Relaxed structures: Pna21 MgGeN2(100) on Pmn21 Cu2CdGeS4(110)

2 cells of MgGeN2(100) on 1 of Cu2CdGeS4(110), with [010] along [001]; the film is strained by −2.6% and −4.8% in the plane and +2.9% along its normal. The learned potential PET-MAD placed the film on the substrate, for up to three pairs of terminations. DFT then relaxed up to 6 Å on each side of the interface, with the rest of the substrate held and the rest of the film rigid, and the same atoms of each slab alone.

The interface (10 Cd, 20 Cu, 38 Ge, 28 Mg, 56 N and 40 S atoms), relaxed in r2SCAN+rVV10:
192
Lattice="6.2783 0 0 0 10.0559 0 0 0 57.6" pbc="T T F"
S 3.681 6.527 7.017
S 0.933 9.046 7.517
Cd 6.039 6.879 7.66
Cu 3.032 8.419 8.002
S 3.924 3.092 8.176
Ge 3.186 5.097 8.675
S 0.922 4.998 8.794
Cu 5.995 3.115 8.868
S 4.125 9.801 9.331
Ge 0.086 9.658 9.482
S 0.978 1.604 9.854
Cu 3.282 1.81 9.919
Cu 0.019 6.036 10.636
S 4.011 5.828 10.662
S 0.642 8.197 11.106
Cd 3.191 8.198 11.103
S 3.792 2.433 12.044
Cd 0.041 2.449 12.06
Cu 3.161 4.595 12.414
S 0.893 4.804 12.411
Cu 0.022 8.986 13.165
S 4.032 9.016 13.371
Ge 3.202 1.016 13.682
S 0.962 0.902 13.816
S 4.102 5.558 14.255
Ge 0.063 5.443 14.389
S 0.893 7.5 14.7
Cu 3.161 7.53 14.906
S 4.032 1.656 15.66
Cu 0.022 1.865 15.657
S 0.645 4.041 16.041
Cd 3.186 4.028 16.056
Cd 0.047 8.275 16.976
S 3.785 8.262 16.991
Cu 3.161 0.382 17.376
S 0.893 0.591 17.372
Cu 0.022 4.773 18.126
S 4.032 4.803 18.333
Ge 3.202 6.859 18.643
S 0.962 6.745 18.777
S 4.102 1.344 19.217
Ge 0.063 1.23 19.351
S 0.893 3.286 19.661
Cu 3.161 3.317 19.868
S 4.032 7.498 20.622
Cu 0.022 7.707 20.618
S 0.645 9.883 21.003
Cd 3.186 9.87 21.018
Cd 0.047 4.061 21.938
S 3.785 4.049 21.953
Cu 3.161 6.225 22.337
S 0.893 6.434 22.334
Cu 0.022 0.559 23.088
S 4.032 0.59 23.295
Ge 3.202 2.646 23.605
S 0.962 2.532 23.739
S 4.102 7.187 24.178
Ge 0.063 7.073 24.312
S 0.893 9.129 24.623
Cu 3.161 9.159 24.829
S 4.032 3.285 25.583
Cu 0.022 3.494 25.58
S 0.642 5.694 26.019
Cd 3.22 5.684 26.09
S 3.764 9.838 26.905
Cd 0.014 9.897 26.858
Cu 3.179 1.927 27.229
S 0.931 2.185 27.252
Cu 6.25 6.327 28.182
S 3.971 6.432 28.462
Ge 3.149 8.486 28.599
S 0.903 8.354 28.7
S 4.169 3.256 28.772
Ge 0.069 3.061 29.111
S 0.921 4.949 29.765
Cu 6.129 9.752 29.986
Cu 3.295 4.929 30.188
S 3.983 9.511 30.429
Cd 3.184 1.871 30.549
S 0.61 1.593 30.818
N 0.295 2.325 32.301
Mg 0.142 4.774 32.296
Ge 3.376 4.346 32.47
N 0.202 7.021 32.489
N 3.244 2.424 32.621
Mg 0.125 8.991 32.609
N 3.209 7.409 32.794
Ge 3.308 9.147 32.844
N 1.769 9.981 33.311
Ge 1.764 1.787 33.445
N 1.864 4.851 33.403
Mg 4.943 1.876 33.505
Ge 1.682 6.69 33.468
N 4.824 4.648 33.644
Mg 4.867 6.694 33.598
N 4.811 9.832 33.642
N 1.659 2.214 35.23
Mg 1.781 4.281 35.32
N 1.669 7.235 35.293
Ge 4.894 4.211 35.429
Mg 1.775 9.281 35.352
N 5.002 2.371 35.482
N 4.986 7.426 35.518
Ge 4.892 9.252 35.464
N 0.097 4.893 36.247
N 0.109 9.931 36.238
Ge 0.203 1.706 36.291
Ge 0.212 6.729 36.296
Mg 3.309 1.777 36.378
Mg 3.303 6.762 36.392
N 3.429 4.707 36.475
N 3.424 9.781 36.47
N 0.294 2.204 38.084
N 0.294 7.232 38.084
Mg 0.168 4.263 38.173
Mg 0.168 9.291 38.173
N 3.224 2.395 38.32
Ge 3.343 4.222 38.268
N 3.224 7.423 38.32
Ge 3.343 9.249 38.268
Ge 1.746 1.703 39.123
N 1.852 4.899 39.068
Ge 1.746 6.731 39.123
N 1.852 9.927 39.068
Mg 4.918 1.754 39.204
Mg 4.918 6.782 39.204
N 4.803 4.731 39.298
N 4.803 9.759 39.298
N 1.662 2.217 40.912
N 1.662 7.245 40.912
Mg 1.779 4.268 41.006
Mg 1.779 9.296 41.006
N 4.989 2.385 41.142
Ge 4.885 4.218 41.088
N 4.989 7.413 41.142
Ge 4.885 9.246 41.088
Ge 0.203 1.707 41.942
N 0.086 4.909 41.891
Ge 0.203 6.735 41.942
N 0.086 9.937 41.891
Mg 3.305 1.751 42.037
Mg 3.305 6.779 42.037
N 3.433 4.719 42.125
N 3.433 9.747 42.125
N 0.294 2.204 43.734
N 0.294 7.232 43.734
Mg 0.168 4.263 43.823
Mg 0.168 9.291 43.823
Ge 3.343 4.222 43.918
Ge 3.343 9.249 43.918
N 3.224 2.395 43.969
N 3.224 7.423 43.969
N 1.852 4.899 44.718
N 1.852 9.927 44.718
Ge 1.746 1.703 44.773
Ge 1.746 6.731 44.773
Mg 4.918 1.754 44.854
N 4.803 4.731 44.948
Mg 4.918 6.782 44.854
N 4.803 9.759 44.948
N 1.66 2.21 46.565
N 1.66 7.238 46.565
Ge 4.867 4.241 46.749
Mg 1.782 4.262 46.66
Mg 1.782 9.29 46.66
Ge 4.867 9.269 46.749
N 4.993 2.405 46.77
N 4.993 7.433 46.77
Ge 0.181 1.69 47.542
N 0.093 4.898 47.543
Ge 0.181 6.718 47.542
N 0.093 9.926 47.543
Mg 3.341 1.754 47.652
Mg 3.341 6.782 47.652
N 3.411 4.714 47.789
N 3.411 9.742 47.789
N 0.273 2.218 49.367
N 0.273 7.246 49.367
Mg 0.155 4.251 49.531
Mg 0.155 9.279 49.531
N 3.298 2.406 49.657
Ge 3.459 4.268 49.669
N 3.298 7.434 49.657
Ge 3.459 9.296 49.669
Ge 1.798 1.569 50.037
Ge 1.798 6.597 50.037
N 1.862 4.89 50.36
N 1.862 9.918 50.36
Mg 4.947 1.664 50.556
N 4.874 4.704 50.629
Mg 4.947 6.692 50.556
N 4.874 9.732 50.629

The strained slab of Pna21 MgGeN2(100) alone (28 Ge, 28 Mg and 56 N atoms), relaxed in r2SCAN+rVV10:
112
Lattice="6.2783 0 0 0 10.0559 0 0 0 32" pbc="T T F"
N 0.215 2.179 6.875
N 0.215 7.203 6.875
Mg 0.14 4.17 6.951
Mg 0.14 9.194 6.951
N 3.236 2.356 7.164
N 3.235 7.384 7.165
Ge 3.294 4.071 7.451
Ge 3.293 9.1 7.451
Ge 1.63 1.738 7.836
Ge 1.631 6.765 7.837
N 1.791 4.901 7.858
N 1.79 9.929 7.856
Mg 4.94 1.722 7.982
Mg 4.939 6.75 7.983
N 4.816 4.721 8.151
N 4.817 9.749 8.15
N 1.685 2.179 9.723
N 1.685 7.209 9.723
Mg 1.758 4.241 9.855
Mg 1.758 9.271 9.854
N 4.999 2.359 9.976
Ge 4.907 4.181 9.968
N 4.999 7.387 9.976
Ge 4.907 9.209 9.968
N 0.102 4.889 10.737
N 0.102 9.917 10.737
Ge 0.232 1.7 10.761
Ge 0.232 6.728 10.761
Mg 3.309 1.732 10.855
Mg 3.309 6.76 10.855
N 3.43 4.706 10.955
N 3.43 9.734 10.955
N 0.3 2.184 12.567
N 0.3 7.212 12.567
Mg 0.174 4.244 12.656
Mg 0.174 9.272 12.656
N 3.231 2.375 12.803
Ge 3.349 4.202 12.751
N 3.231 7.403 12.803
Ge 3.349 9.23 12.751
Ge 1.753 1.684 13.605
N 1.858 4.879 13.551
Ge 1.753 6.712 13.605
N 1.858 9.907 13.551
Mg 4.924 1.734 13.687
Mg 4.924 6.762 13.687
N 4.809 4.712 13.781
N 4.809 9.739 13.781
N 1.668 2.198 15.395
N 1.668 7.226 15.395
Mg 1.785 4.248 15.489
Mg 1.785 9.276 15.489
N 4.996 2.365 15.625
Ge 4.892 4.198 15.571
N 4.996 7.393 15.625
Ge 4.892 9.226 15.571
Ge 0.209 1.687 16.424
N 0.092 4.889 16.373
Ge 0.209 6.715 16.424
N 0.092 9.917 16.373
Mg 3.312 1.731 16.52
Mg 3.312 6.759 16.52
N 3.439 4.699 16.608
N 3.439 9.727 16.608
N 0.3 2.184 18.216
N 0.3 7.212 18.216
Mg 0.174 4.244 18.306
Mg 0.174 9.272 18.306
Ge 3.349 4.202 18.401
Ge 3.349 9.23 18.401
N 3.231 2.375 18.452
N 3.231 7.403 18.452
N 1.858 4.879 19.201
N 1.858 9.907 19.201
Ge 1.753 1.684 19.255
Mg 4.924 1.734 19.337
Ge 1.753 6.712 19.255
Mg 4.924 6.762 19.337
N 4.809 4.712 19.431
N 4.809 9.739 19.431
N 1.667 2.19 21.048
N 1.667 7.218 21.048
Mg 1.788 4.242 21.143
Mg 1.788 9.27 21.143
Ge 4.873 4.221 21.232
Ge 4.873 9.249 21.232
N 4.999 2.385 21.252
N 4.999 7.413 21.252
Ge 0.187 1.671 22.025
N 0.1 4.878 22.026
Ge 0.187 6.699 22.025
N 0.1 9.906 22.026
Mg 3.347 1.734 22.135
Mg 3.347 6.762 22.135
N 3.417 4.694 22.272
N 3.417 9.722 22.272
N 0.279 2.198 23.85
N 0.279 7.226 23.85
Mg 0.161 4.231 24.014
Mg 0.161 9.259 24.014
N 3.305 2.386 24.139
N 3.305 7.414 24.139
Ge 3.465 4.248 24.151
Ge 3.465 9.277 24.151
Ge 1.804 1.549 24.52
Ge 1.804 6.577 24.52
N 1.868 4.87 24.843
N 1.868 9.898 24.843
Mg 4.953 1.645 25.039
Mg 4.953 6.672 25.039
N 4.881 4.685 25.112
N 4.881 9.713 25.112
